Relaxed point defects in GeNb2Te4 (P-1)

Each is one defect in a periodic cell, named by the atoms that it adds and removes. Nearby atoms may have rearranged, and its site needn't be the most stable one. Unless it was free, the lattice is the bulk crystal's, which may come from another functional.

One interstitial Nb atom (Ge8Nb17Te32, charge -1), loosely relaxed in r2SCAN+rVV10:
57
Lattice="5.4934 5.9579 -7.1859 -7.4696 5.9562 -7.1837 -5.4913 9.9384 7.1872" pbc="T T T"
Te -5.661 14.746 -9.059
Te -2.39 9.027 -9.041
Te 0.412 10.836 -8.999
Te -6.059 10.882 -8.953
Te -2.846 12.901 -8.965
Nb -3.564 7.177 -7.223
Nb 2.933 7.238 -7.173
Nb -3.557 15.179 -7.21
Nb -6.8 16.581 -7.235
Nb -6.787 8.627 -7.148
Nb -0.32 8.678 -7.129
Ge -4.253 9.873 -7.102
Ge 2.253 9.946 -7.121
Ge -7.472 13.863 -7.138
Nb -1.833 11.155 -6.927
Nb -4.804 12.574 -6.932
Te -2.837 4.952 -5.362
Te -6.084 18.778 -5.367
Te 3.64 5.009 -5.316
Te -5.629 6.782 -5.294
Te 0.846 6.82 -5.293
Te -5.628 14.872 -5.266
Te -8.878 16.989 -5.326
Te -2.408 8.82 -5.195
Te -8.872 8.956 -5.223
Te 0.396 10.79 -5.184
Te -2.563 13.39 -5.162
Te -6.107 10.704 -5.114
Nb -3.55 11.118 -4.086
Te -4.578 9.09 -2.126
Te -7.886 10.986 -1.971
Te -1.492 10.972 -1.986
Te -4.974 12.821 -2.022
Te 1.356 12.814 -1.98
Te -8.317 14.979 -1.98
Te -1.393 3.106 -1.857
Te -1.834 15.043 -1.936
Te -11.124 16.849 -1.925
Te -4.629 16.89 -1.901
Te -1.909 6.99 -1.841
Ge -6.359 7.916 -0.119
Nb -5.779 10.643 -0.082
Ge -9.739 11.904 -0.101
Nb -7.147 13.174 -0.111
Nb -0.705 13.201 -0.066
Nb -10.416 14.593 -0.085
Nb -3.908 14.642 -0.059
Ge -6.481 15.893 -0.057
Nb -2.575 9.191 -0.015
Ge -3.239 11.916 -0.004
Nb -0.708 5.26 0.094
Nb -3.959 6.667 0.115
Te -7.89 11.071 1.815
Te -5.084 12.847 1.829
Te -4.638 8.929 1.906
Te -1.893 7.048 1.981
Ge -5.496 9.934 7.161

One interstitial Nb atom (Ge8Nb17Te32, charge -3, atomic moments summing to 1.6 μB), loosely relaxed in r2SCAN+rVV10:
57
Lattice="5.4934 5.9579 -7.1859 -7.4696 5.9562 -7.1837 -5.4913 9.9384 7.1872" pbc="T T T"
Te -5.664 14.748 -9.092
Te -2.385 9.037 -9.007
Te 0.43 10.825 -8.975
Te -6.064 10.879 -8.955
Te -2.821 12.904 -8.969
Nb -6.798 16.575 -7.254
Nb -3.542 7.183 -7.195
Nb 2.943 7.224 -7.155
Nb -3.562 15.173 -7.236
Nb -6.774 8.649 -7.13
Nb -0.32 8.663 -7.104
Ge 2.255 9.918 -7.085
Ge -4.247 9.873 -7.032
Nb -1.814 11.154 -6.921
Nb -4.772 12.55 -6.94
Te -6.089 18.761 -5.373
Te -2.853 4.94 -5.344
Te 3.646 4.993 -5.305
Te -5.628 6.792 -5.266
Te 0.843 6.804 -5.273
Te -5.624 14.856 -5.296
Te -8.864 8.942 -5.199
Te -2.518 13.414 -5.191
Te -2.407 8.798 -5.136
Te -6.157 10.73 -5.095
Te 0.372 10.758 -5.139
Nb -3.603 11.172 -4.142
Te -4.571 9.182 -2.244
Te -7.896 11.001 -1.987
Te -1.503 10.974 -2.009
Te 1.351 12.818 -1.987
Te -4.987 12.862 -2.033
Te -8.33 14.993 -1.977
Te -1.833 15.047 -1.934
Te -11.118 16.862 -1.911
Te -4.63 16.887 -1.882
Te -1.391 3.101 -1.842
Te -1.979 6.986 -1.822
Ge -6.268 7.905 -0.192
Nb -2.612 9.19 -0.052
Nb -5.767 10.652 -0.122
Ge -9.739 11.907 -0.11
Nb -7.154 13.183 -0.107
Nb -0.718 13.19 -0.076
Nb -10.428 14.605 -0.077
Ge -0.012 7.904 0.009
Ge -3.241 11.917 -0.029
Nb -3.913 14.643 -0.05
Ge -6.49 15.892 -0.037
Nb -0.71 5.261 0.088
Nb -3.947 6.603 0.191
Te -1.413 11.012 1.832
Te -7.889 11.058 1.797
Te -5.089 12.833 1.824
Te -4.639 8.944 1.888
Te -1.86 7.061 1.993
Ge -5.485 9.935 7.171

One interstitial Nb atom (Ge8Nb17Te32, charge +2, atomic moments summing to 2.5 μB), relaxed in r2SCAN+rVV10:
57
Lattice="5.4934 5.9579 -7.1859 -7.4696 5.9562 -7.1837 -5.4913 9.9384 7.1872" pbc="T T T"
Te 0.376 10.888 -9.157
Te -2.846 13.003 -9.078
Te -2.405 9 -9.043
Te -5.626 14.823 -9.038
Nb 2.918 7.24 -7.24
Nb -6.802 8.677 -7.215
Nb -0.287 8.657 -7.192
Ge -4.248 9.922 -7.159
Nb -1.688 11.219 -7.193
Ge -0.994 13.905 -7.154
Nb -3.524 15.181 -7.163
Nb -6.771 16.625 -7.156
Ge -4.237 17.877 -7.191
Nb -3.566 7.202 -7.138
Nb -4.893 12.637 -7.143
Ge -7.384 13.939 -6.984
Te -5.843 6.794 -5.359
Te -2.878 4.951 -5.321
Te 3.651 5.054 -5.345
Te 0.872 6.873 -5.306
Te -6.071 10.82 -5.256
Te 0.428 10.877 -5.34
Te -2.807 12.971 -5.256
Te -8.865 17.009 -5.261
Te -6.097 18.831 -5.304
Te -2.348 8.988 -5.227
Te -5.573 14.866 -5.207
Nb -3.732 6.963 -3.601
Te -1.893 14.949 -1.988
Te -1.396 3.098 -1.941
Te 1.431 4.904 -1.883
Te -4.592 8.968 -1.873
Te -7.893 11.014 -1.902
Te -1.369 10.986 -1.892
Te -5.093 12.832 -1.915
Te 1.401 12.808 -1.934
Te -8.337 14.983 -1.904
Te -4.66 16.843 -1.94
Te -11.093 16.852 -1.939
Te -1.628 7.123 -1.835
Ge -0.082 15.877 -0.212
Nb -3.902 6.717 -0.057
Ge -3.221 3.997 -0.037
Nb -0.667 5.241 0.02
Nb -2.509 9.24 0.036
Nb -5.805 10.677 -0.002
Ge -3.229 11.94 -0.004
Nb -7.155 13.182 -0.006
Nb -0.695 13.191 -0.04
Nb -10.45 14.619 -0.045
Nb -3.942 14.635 -0.032
Ge -6.473 15.91 -0.041
Te -1.43 3.056 1.872
Te -1.866 7.004 1.929
Te -4.623 8.875 1.894
Te -7.868 11.026 1.907
Te -5.066 12.846 1.893

One interstitial Nb atom (Ge8Nb17Te32, charge -2, atomic moments summing to 2.5 μB), loosely relaxed in r2SCAN+rVV10:
57
Lattice="5.4934 5.9579 -7.1859 -7.4696 5.9562 -7.1837 -5.4913 9.9384 7.1872" pbc="T T T"
Te -5.644 14.727 -9.083
Te -2.384 9.028 -9.028
Te 0.393 10.837 -8.979
Te -2.813 12.941 -9.008
Nb -3.539 7.19 -7.186
Nb 2.946 7.219 -7.166
Nb -3.56 15.197 -7.227
Nb -6.784 16.579 -7.243
Nb -6.772 8.662 -7.146
Nb -0.302 8.656 -7.115
Ge -4.242 9.904 -7.098
Ge 2.257 9.908 -7.086
Nb -4.848 12.603 -7.053
Nb -1.738 11.167 -7.019
Te -2.843 4.96 -5.329
Te 3.646 4.997 -5.301
Te -5.627 6.813 -5.27
Te 0.851 6.806 -5.279
Te -2.599 13.319 -5.284
Te -5.629 14.853 -5.299
Te -8.866 16.95 -5.33
Te -6.077 18.754 -5.35
Te -2.387 8.832 -5.174
Te -8.865 8.948 -5.217
Te -6.149 10.781 -5.162
Te 0.373 10.773 -5.156
Nb -3.625 11.125 -4.016
Te -4.601 9.161 -2.181
Te -7.878 11.001 -1.971
Te -1.477 10.983 -1.963
Te -5.005 12.845 -1.995
Te 1.359 12.826 -1.967
Te -8.336 14.991 -1.956
Te -1.399 3.094 -1.854
Te -1.826 15.022 -1.929
Te -11.116 16.849 -1.902
Te -4.628 16.869 -1.89
Te 1.387 4.911 -1.832
Te -1.967 6.995 -1.839
Ge -6.273 7.92 -0.179
Nb -5.774 10.654 -0.069
Ge -9.733 11.917 -0.093
Nb -7.158 13.177 -0.088
Nb -0.707 13.184 -0.051
Nb -10.424 14.609 -0.052
Ge -0.029 7.917 0.009
Nb -2.611 9.181 -0.028
Ge -3.24 11.914 0.016
Nb -3.911 14.634 -0.043
Ge -6.485 15.889 -0.033
Nb -0.714 5.255 0.067
Nb -3.942 6.599 0.173
Te -7.886 11.059 1.826
Te -4.65 8.906 1.92
Te -5.091 12.845 1.857
Te -1.856 7.053 1.98
Ge -5.483 9.934 7.176

One interstitial Te atom (Ge8Nb16Te33, charge -2), relaxed in r2SCAN+rVV10:
57
Lattice="5.4934 5.9579 -7.1859 -7.4696 5.9562 -7.1837 -5.4913 9.9384 7.1872" pbc="T T T"
Te -2.371 9.056 -9.063
Te -2.898 12.999 -9.078
Te -5.708 14.849 -9.12
Te 0.325 10.911 -9.036
Nb -3.598 15.257 -7.256
Nb -3.518 7.2 -7.235
Nb 3.001 7.219 -7.249
Nb -0.277 8.649 -7.181
Nb -6.775 8.732 -7.19
Ge 2.187 9.934 -7.161
Nb -5.002 12.719 -7.191
Ge -1.012 13.918 -7.21
Nb -6.779 16.651 -7.178
Ge -4.212 9.969 -7.064
Nb -1.8 11.249 -7.07
Te -2.862 4.869 -5.387
Te 0.995 6.791 -5.371
Te 3.679 5.026 -5.312
Te -5.607 6.882 -5.316
Te -8.885 9.01 -5.297
Te -6.217 10.951 -5.315
Te -2.878 13.299 -5.304
Te -5.666 14.901 -5.286
Te -8.863 17.031 -5.262
Te -6.045 18.837 -5.33
Te 0.324 10.79 -5.229
Te -1.973 7.99 -5.029
Te -3.101 10.353 -4.536
Te -7.869 11.017 -1.978
Te -5.034 12.824 -1.973
Te 1.365 12.852 -1.974
Te -8.334 14.992 -2.012
Te -1.803 14.987 -1.959
Te -11.147 16.887 -1.954
Te -4.585 16.867 -1.967
Te -1.418 3.139 -1.906
Te 1.344 4.925 -1.877
Te -4.666 8.839 -1.89
Te -1.961 7.012 -1.789
Te -1.373 11.02 -1.842
Ge -6.45 15.87 -0.163
Ge -9.738 11.961 -0.107
Nb -7.16 13.188 -0.119
Nb -3.892 14.627 -0.073
Nb -10.418 14.656 -0.098
Ge 0.03 0.04 -0.047
Nb -0.774 5.272 0.022
Ge -0.056 7.974 0.031
Nb -2.587 9.236 0.045
Nb -5.801 10.678 -0.049
Ge -3.234 11.933 -0.007
Nb -0.683 13.209 -0.019
Nb -4.003 6.699 0.106
Te -7.899 11.071 1.822
Te -5.1 12.871 1.836
Te -4.691 8.941 1.932
Te -1.904 7.06 1.967

One interstitial Te atom (Ge8Nb16Te33, charge -1, atomic moments summing to 0.8 μB), relaxed in r2SCAN+rVV10:
57
Lattice="5.4934 5.9579 -7.1859 -7.4696 5.9562 -7.1837 -5.4913 9.9384 7.1872" pbc="T T T"
Te -2.901 13.006 -9.085
Te -5.716 14.847 -9.117
Te -2.375 9.067 -9.022
Te 0.341 10.898 -9.029
Nb -3.605 15.259 -7.26
Nb -3.507 7.189 -7.208
Nb 2.991 7.22 -7.247
Nb -0.272 8.642 -7.175
Nb -6.786 8.723 -7.176
Ge 2.205 9.935 -7.158
Nb -4.992 12.715 -7.192
Nb -6.787 16.65 -7.18
Ge -4.233 9.979 -7.063
Nb -1.767 11.276 -7.084
Te -2.863 4.86 -5.38
Te 0.992 6.784 -5.366
Te 3.677 5.022 -5.315
Te -5.614 6.874 -5.306
Te -8.889 9.003 -5.287
Te -6.229 10.958 -5.306
Te -2.872 13.298 -5.309
Te -5.669 14.903 -5.287
Te -8.873 17.028 -5.273
Te -6.054 18.833 -5.329
Te 0.334 10.789 -5.245
Te -1.966 7.99 -5.023
Te -3.099 10.354 -4.569
Te -7.88 11.021 -1.983
Te -5.038 12.827 -1.977
Te 1.368 12.852 -1.972
Te -8.34 15.002 -2.006
Te -1.802 14.993 -1.961
Te -4.591 16.869 -1.97
Te -1.41 3.127 -1.907
Te 1.339 4.933 -1.875
Te -4.659 8.844 -1.894
Te -11.137 16.895 -1.934
Te -1.943 7.011 -1.786
Te -1.373 11.022 -1.848
Ge -6.445 15.865 -0.163
Nb -5.808 10.676 -0.059
Ge -9.739 11.96 -0.104
Nb -7.162 13.187 -0.12
Nb -10.421 14.646 -0.088
Nb -3.888 14.625 -0.077
Ge 0.025 0.037 -0.043
Nb -0.771 5.268 0.027
Ge -6.512 7.978 -0.042
Ge -0.057 7.977 0.036
Nb -2.592 9.242 0.038
Ge -3.241 11.937 -0.014
Nb -0.678 13.215 -0.024
Nb -3.996 6.694 0.094
Te -7.899 11.065 1.82
Te -5.1 12.868 1.83
Te -4.694 8.933 1.915
Te -1.905 7.06 1.961

Ge in place of one Nb atom (Ge9Nb15Te32, charge +1), loosely relaxed in r2SCAN+rVV10:
56
Lattice="5.4934 5.9579 -7.1859 -7.4696 5.9562 -7.1837 -5.4913 9.9384 7.1872" pbc="T T T"
Te -2.306 9.075 -9.067
Te -5.938 10.895 -9.112
Te 0.445 10.861 -9.091
Te -2.792 13.013 -9.072
Te -5.6 14.841 -9.076
Ge -0.995 5.969 -7.198
Nb 2.926 7.197 -7.183
Nb -3.484 7.292 -7.193
Ge -7.144 8.415 -7.18
Nb -0.263 8.669 -7.187
Ge -4.224 9.929 -7.173
Nb -1.618 11.232 -7.181
Nb -4.902 12.643 -7.174
Ge -7.411 13.846 -7.168
Nb -3.526 15.198 -7.186
Nb -6.756 16.604 -7.176
Te 3.633 4.996 -5.274
Te -2.868 5.068 -5.309
Te 0.844 6.835 -5.286
Te -5.613 6.964 -5.323
Te -2.301 9.059 -5.294
Te 0.445 10.85 -5.28
Te -2.788 13.012 -5.29
Te -5.589 14.838 -5.276
Te -8.852 16.931 -5.272
Te -6.09 18.814 -5.305
Te -5.941 10.896 -5.232
Te -1.582 3.096 -2.021
Te -1.769 6.949 -1.851
Te -4.569 8.854 -1.898
Te -7.856 11.018 -1.893
Te -1.376 10.957 -1.898
Te -5.08 12.828 -1.9
Te 1.376 12.849 -1.893
Te -1.862 14.945 -1.92
Te -8.36 15.014 -1.906
Te -4.639 16.799 -1.907
Te -11.108 16.924 -1.867
Ge -3.206 3.942 -0.002
Nb -0.525 5.07 0.009
Nb -3.89 6.647 0.008
Ge -6.428 7.956 0
Nb -2.491 9.165 0.012
Nb -5.767 10.646 -0.001
Ge -3.237 11.884 0.006
Ge -9.724 11.955 -0.007
Nb -0.719 13.134 -0.005
Nb -7.175 13.208 -0.013
Nb -3.943 14.614 -0.005
Nb -10.464 14.719 -0.009
Ge -0.08 15.799 -0.002
Te -1.77 6.934 1.875
Te -4.578 8.851 1.908
Te -7.861 11.022 1.886
Te -5.091 12.837 1.894
Te -1.581 3.095 2.031

Ge in place of one Nb atom (Ge9Nb15Te32, charge -1), loosely relaxed in r2SCAN+rVV10:
56
Lattice="5.4934 5.9579 -7.1859 -7.4696 5.9562 -7.1837 -5.4913 9.9384 7.1872" pbc="T T T"
Te -2.399 8.887 -9.055
Te 0.379 10.787 -9.088
Te -2.863 12.957 -9.083
Te -5.608 14.874 -9.089
Te -6.007 18.88 -9.036
Ge -7.444 5.985 -7.184
Ge -0.993 5.953 -7.18
Nb 2.98 7.208 -7.188
Ge -3.963 7.47 -7.184
Nb -0.244 8.568 -7.189
Nb -6.787 8.687 -7.186
Ge 2.242 9.904 -7.193
Ge -4.3 10.024 -7.197
Nb -1.72 11.096 -7.198
Nb -4.956 12.684 -7.184
Ge -0.997 13.863 -7.203
Nb -3.527 15.171 -7.18
Nb -6.73 16.658 -7.179
Te 3.654 5.004 -5.274
Te 0.942 6.837 -5.268
Te -2.401 8.901 -5.327
Te -8.868 9.033 -5.288
Te 0.372 10.8 -5.299
Te -6.09 10.884 -5.272
Te -2.848 12.937 -5.3
Te -5.607 14.854 -5.269
Te -8.824 16.965 -5.281
Te -6.02 18.883 -5.317
Te -2.716 4.958 -5.222
Te -5.849 6.811 -5.118
Te -11.336 16.764 -2.062
Te -1.397 3.074 -1.901
Te 1.375 4.932 -1.922
Te -1.85 7.033 -1.904
Te -4.618 8.868 -1.909
Te -7.863 10.988 -1.888
Te -1.351 11.016 -1.897
Te -5.047 12.806 -1.893
Te -8.201 14.907 -1.947
Te -1.836 14.952 -1.908
Te -4.551 16.775 -1.92
Nb -0.699 5.249 -0.003
Nb -3.941 6.654 -0.014
Ge -0.003 7.982 0.004
Nb -2.54 9.212 -0.001
Nb -5.784 10.627 -0.001
Ge -3.211 11.917 0.005
Ge -9.675 11.974 0.019
Nb -7.15 13.173 0.006
Nb -0.665 13.214 0.002
Nb -3.895 14.618 0.003
Nb -10.26 14.809 0.007
Te -1.867 7.011 1.899
Te -4.636 8.83 1.885
Te -7.849 10.977 1.907
Te -5.051 12.807 1.897

Nb in place of one Ge atom (Ge7Nb17Te32, charge +1), relaxed in r2SCAN+rVV10:
56
Lattice="5.4934 5.9579 -7.1859 -7.4696 5.9562 -7.1837 -5.4913 9.9384 7.1872" pbc="T T T"
Te -2.351 9.024 -9.125
Te 0.471 10.842 -9.128
Te -5.633 14.851 -9.079
Te -2.923 12.867 -9.038
Ge -7.448 5.994 -7.199
Nb -3.292 7.168 -7.194
Nb 2.958 7.225 -7.202
Nb -0.233 8.652 -7.2
Nb -6.958 8.754 -7.186
Nb -4.257 9.843 -7.189
Ge 2.246 9.931 -7.191
Nb -1.555 11.109 -7.191
Nb -5.123 12.647 -7.184
Ge -1.005 13.866 -7.175
Nb -3.554 15.107 -7.176
Nb -6.774 16.64 -7.181
Te -5.518 7.028 -5.358
Te -2.818 4.992 -5.286
Te 3.666 5.031 -5.292
Te 0.882 6.871 -5.291
Te -2.351 9.012 -5.255
Te -6.106 10.826 -5.257
Te 0.467 10.819 -5.254
Te -2.931 12.834 -5.33
Te -5.633 14.843 -5.273
Te -8.856 16.985 -5.282
Te -6.051 18.841 -5.305
Te -1.483 3.095 -1.954
Te 1.366 4.88 -1.935
Te -1.869 7.034 -1.906
Te -4.649 8.872 -1.899
Te -7.89 10.957 -1.885
Te -1.385 11.02 -1.898
Te -5.085 12.809 -1.908
Te 1.414 12.87 -1.903
Te -8.309 14.936 -1.932
Te -1.821 14.974 -1.922
Te -4.604 16.821 -1.932
Te -11.002 16.999 -1.839
Nb -0.77 5.256 0.005
Nb -3.945 6.682 0.008
Ge -0.054 7.989 0.012
Nb -2.558 9.222 0.006
Nb -5.799 10.634 0.002
Ge -9.717 11.919 -0.002
Ge -3.235 11.919 -0.002
Nb -7.168 13.151 -0.008
Nb -0.673 13.208 -0.008
Nb -3.912 14.616 -0.013
Nb -10.382 14.688 -0.014
Ge -6.401 15.835 -0.022
Te -1.49 3.074 1.948
Te -1.875 7.022 1.926
Te -4.651 8.87 1.915
Te -7.886 10.97 1.897
Te -5.086 12.818 1.894

Nb in place of one Ge atom (Ge7Nb17Te32, charge -1), loosely relaxed in r2SCAN+rVV10:
56
Lattice="5.4934 5.9579 -7.1859 -7.4696 5.9562 -7.1837 -5.4913 9.9384 7.1872" pbc="T T T"
Te -2.41 9.078 -9.061
Te 0.389 10.867 -9.099
Te -2.877 12.97 -9.074
Te -5.644 14.846 -9.078
Ge -7.44 5.998 -7.191
Nb -3.15 7.03 -7.2
Nb 2.937 7.248 -7.188
Nb -7.152 8.717 -7.188
Nb -0.271 8.668 -7.193
Nb -4.518 9.329 -7.195
Ge 2.211 9.952 -7.196
Nb -1.669 11.168 -7.186
Nb -4.981 12.633 -7.187
Ge -1.011 13.88 -7.183
Nb -3.553 15.159 -7.182
Nb -6.765 16.641 -7.18
Te -5.469 7.084 -5.413
Te 3.681 5.036 -5.279
Te 0.875 6.884 -5.278
Te -2.421 9.073 -5.32
Te -6.058 10.821 -5.326
Te 0.398 10.847 -5.286
Te -2.884 12.951 -5.296
Te -5.637 14.837 -5.282
Te -8.841 16.985 -5.279
Te -6.04 18.843 -5.297
Te -2.793 4.94 -5.244
Te -1.558 3.127 -1.994
Te -8.274 14.876 -1.972
Te 1.409 4.87 -1.874
Te -1.866 7.055 -1.923
Te -4.636 8.883 -1.899
Te -7.867 10.969 -1.896
Te -1.378 11.022 -1.897
Te -5.051 12.806 -1.907
Te 1.423 12.872 -1.902
Te -1.804 14.984 -1.913
Te -4.605 16.837 -1.924
Te -10.966 17.034 -1.79
Nb -0.79 5.277 -0.007
Nb -3.941 6.691 -0.001
Ge -0.005 7.958 0.005
Nb -2.547 9.225 0.005
Nb -5.781 10.637 0.004
Ge -9.705 11.926 -0.005
Ge -3.215 11.919 0.002
Nb -7.149 13.15 -0.005
Nb -0.665 13.216 0
Nb -3.884 14.619 -0.005
Nb -10.335 14.663 -0.015
Ge -6.309 15.804 -0.015
Te -1.876 7.033 1.919
Te -4.638 8.875 1.91
Te -7.871 10.979 1.899
Te -5.056 12.815 1.905
Te -1.566 3.138 1.984

Nb in place of one Ge atom (Ge7Nb17Te32, charge -2, atomic moments summing to 0.8 μB), loosely relaxed in r2SCAN+rVV10:
56
Lattice="5.4934 5.9579 -7.1859 -7.4696 5.9562 -7.1837 -5.4913 9.9384 7.1872" pbc="T T T"
Te -2.411 9.08 -9.052
Te 0.378 10.87 -9.096
Te -2.881 12.979 -9.073
Te -5.651 14.844 -9.08
Ge -7.426 5.996 -7.193
Nb -3.14 7.002 -7.197
Nb 2.949 7.266 -7.191
Nb -7.136 8.709 -7.189
Nb -0.258 8.673 -7.196
Nb -4.501 9.324 -7.19
Ge 2.207 9.952 -7.2
Nb -1.677 11.173 -7.184
Nb -4.977 12.63 -7.186
Ge -1.019 13.883 -7.181
Nb -3.562 15.16 -7.181
Nb -6.771 16.64 -7.183
Te -5.454 7.081 -5.41
Te 3.703 5.045 -5.282
Te 0.887 6.87 -5.284
Te -2.411 9.075 -5.325
Te -6.062 10.816 -5.331
Te 0.392 10.849 -5.291
Te -2.888 12.962 -5.292
Te -5.647 14.837 -5.282
Te -8.845 16.982 -5.277
Te -6.042 18.834 -5.295
Te -2.804 4.924 -5.229
Te -1.54 3.135 -1.993
Te -8.287 14.857 -1.985
Te 1.408 4.865 -1.867
Te -1.874 7.062 -1.918
Te -4.645 8.889 -1.897
Te -7.874 10.971 -1.897
Te -1.384 11.022 -1.9
Te -5.049 12.809 -1.905
Te 1.42 12.865 -1.905
Te -1.783 14.99 -1.911
Te -4.596 16.816 -1.92
Te -10.945 17.037 -1.791
Nb -0.792 5.268 -0.006
Nb -3.959 6.693 -0.002
Ge -0.015 7.951 0.003
Nb -2.557 9.23 0.004
Nb -5.795 10.646 0.003
Ge -9.71 11.926 -0.005
Ge -3.221 11.929 0.002
Nb -7.177 13.151 -0.004
Nb -0.663 13.212 0
Nb -3.86 14.636 -0.005
Nb -10.341 14.66 -0.013
Ge -6.304 15.801 -0.014
Te -1.883 7.046 1.911
Te -4.646 8.883 1.908
Te -7.877 10.981 1.9
Te -5.051 12.815 1.903
Te -1.548 3.144 1.981

Nb in place of one Te atom (Ge8Nb17Te31, charge +1), relaxed in r2SCAN+rVV10:
56
Lattice="5.4934 5.9579 -7.1859 -7.4696 5.9562 -7.1837 -5.4913 9.9384 7.1872" pbc="T T T"
Te -2.458 9.074 -9.184
Te 0.379 10.951 -9.146
Te -2.884 13.032 -9.079
Te -6.02 10.826 -9.022
Te -5.653 14.852 -9.033
Nb -0.256 8.656 -7.419
Nb -3.515 7.289 -7.253
Nb 2.919 7.254 -7.212
Nb -6.785 8.695 -7.183
Nb -1.72 11.191 -7.244
Nb -4.921 12.631 -7.15
Ge -1.023 13.91 -7.17
Ge -7.476 5.991 -7.145
Ge -7.484 13.918 -7.141
Nb -3.566 15.192 -7.139
Nb -6.799 16.629 -7.124
Ge -4.245 17.902 -7.133
Ge -3.996 9.864 -6.87
Te -2.801 5.147 -5.276
Te 3.605 5.089 -5.257
Te -5.575 6.949 -5.29
Te 0.783 6.908 -5.334
Nb -1.816 8.446 -5.339
Te 0.131 10.63 -5.286
Te -6.072 10.834 -5.26
Te -2.841 12.973 -5.272
Te -5.649 14.814 -5.24
Te -8.883 16.983 -5.229
Te -6.074 18.835 -5.237
Te -4.583 16.727 -2.011
Te -1.391 3.095 -1.911
Te -1.873 7.1 -1.895
Te -4.647 8.911 -1.869
Te -7.901 11.019 -1.854
Te -5.092 12.813 -1.871
Te -8.376 14.955 -1.926
Te -1.82 14.977 -1.871
Te -11.165 16.84 -1.9
Te -1.421 11.017 -1.832
Te 1.377 12.849 -1.847
Ge -6.491 15.883 -0.152
Ge -3.256 3.999 -0.065
Nb -0.688 5.26 -0.017
Nb -3.99 6.687 0.029
Nb -5.814 10.666 0.042
Nb -7.181 13.212 0.019
Nb -3.943 14.629 -0.002
Nb -10.408 14.665 0.036
Nb -2.586 9.22 0.06
Ge -3.254 11.931 0.069
Nb -0.701 13.217 0.056
Te -1.433 3.098 1.873
Te -1.9 6.985 1.918
Te -4.673 8.849 1.947
Te -7.895 11.037 1.943
Te -5.114 12.874 1.928

Nb in place of one Te atom (Ge8Nb17Te31, charge -1), relaxed in r2SCAN+rVV10:
56
Lattice="5.4934 5.9579 -7.1859 -7.4696 5.9562 -7.1837 -5.4913 9.9384 7.1872" pbc="T T T"
Te -2.406 9.027 -9.075
Te 0.4 10.865 -9.063
Te -2.852 13 -9.075
Te -5.692 14.811 -9.069
Ge 5.456 5.956 -7.184
Nb -3.573 7.219 -7.186
Nb 2.904 7.228 -7.179
Nb -6.804 8.659 -7.161
Nb -0.322 8.677 -7.174
Ge -4.252 9.937 -7.173
Ge 2.248 9.937 -7.168
Nb -1.699 11.212 -7.184
Nb -4.927 12.649 -7.15
Nb -3.538 15.196 -7.186
Ge -4.249 17.857 -7.202
Ge -7.491 13.918 -7.072
Nb -6.822 16.579 -7.124
Te -2.875 5.003 -5.32
Te 3.584 5.036 -5.298
Te -5.65 6.848 -5.288
Te 0.811 6.853 -5.298
Te -8.89 8.994 -5.259
Te -2.401 9.02 -5.271
Te -6.073 10.828 -5.251
Te -2.806 13 -5.278
Te -6.084 18.799 -5.296
Te 0.338 10.871 -5.239
Te -5.59 14.807 -5.226
Nb -1.02 11.058 -1.987
Te 1.267 12.746 -1.961
Te -5.104 12.851 -1.989
Te -1.424 3.08 -1.876
Te 1.375 4.898 -1.869
Te -1.82 7.017 -1.859
Te -4.537 8.904 -1.924
Te -7.89 11 -1.935
Te -8.367 14.986 -1.929
Te -1.862 15.007 -1.923
Te -11.148 16.84 -1.904
Te -4.66 16.851 -1.906
Ge -3.078 11.844 -0.471
Nb -3.926 6.696 0.029
Ge -6.453 7.98 -0.019
Nb -2.454 9.274 -0.024
Nb -5.757 10.682 -0.043
Nb -7.185 13.179 -0.037
Nb -0.723 13.19 -0.009
Nb -10.465 14.606 -0.049
Nb -3.95 14.608 -0.044
Ge -6.507 15.887 -0.017
Nb -0.701 5.239 0.057
Te -5.074 12.816 1.81
Te -4.609 8.914 1.875
Te -7.834 11.027 1.877
Te -1.487 11.089 1.891
Te -1.868 7.004 1.962

Te in place of one Nb atom (Ge8Nb15Te33, charge +1), loosely relaxed in r2SCAN+rVV10:
56
Lattice="5.4934 5.9579 -7.1859 -7.4696 5.9562 -7.1837 -5.4913 9.9384 7.1872" pbc="T T T"
Te -2.308 8.961 -9.083
Te 0.397 10.785 -9.097
Te -2.863 12.992 -9.081
Te -5.612 14.891 -9.111
Te -6.027 18.825 -9.047
Ge -0.982 5.969 -7.176
Nb 2.982 7.2 -7.184
Te -4.032 7.529 -7.161
Nb -0.209 8.587 -7.176
Nb -6.788 8.656 -7.182
Ge 2.264 9.899 -7.186
Ge -4.277 10.235 -7.201
Nb -1.703 11.134 -7.189
Nb -4.974 12.752 -7.187
Ge -0.995 13.888 -7.203
Nb -3.533 15.198 -7.185
Nb -6.75 16.64 -7.186
Te 3.658 4.984 -5.273
Te 0.949 6.82 -5.266
Te -8.859 9.022 -5.285
Te -2.304 8.992 -5.276
Te 0.394 10.818 -5.277
Te -6.073 10.872 -5.276
Te -2.855 12.982 -5.298
Te -5.617 14.873 -5.26
Te -8.846 16.953 -5.285
Te -6.04 18.823 -5.315
Te -2.743 4.926 -5.219
Te -5.894 6.743 -5.058
Te -1.392 3.061 -1.9
Te 1.392 4.918 -1.919
Te -1.845 7.017 -1.907
Te -4.621 8.859 -1.913
Te -7.857 10.994 -1.899
Te -1.376 11.001 -1.902
Te -5.053 12.813 -1.895
Te -8.225 14.877 -1.946
Te -1.832 14.942 -1.917
Te -4.547 16.773 -1.912
Nb -0.684 5.24 -0.004
Nb -3.936 6.646 -0.016
Ge -0.014 7.985 -0.001
Nb -2.546 9.201 -0.004
Nb -5.785 10.629 -0.003
Ge -9.673 11.944 0.013
Ge -3.222 11.905 0
Nb -7.157 13.171 0.007
Nb -0.674 13.192 -0.004
Nb -3.886 14.606 -0.001
Nb -10.294 14.695 0.005
Ge -12.952 15.883 -0.005
Te -1.858 7.001 1.893
Te -4.636 8.822 1.883
Te -7.846 10.981 1.913
Te -5.052 12.811 1.893
Te -3.904 10.754 5.069
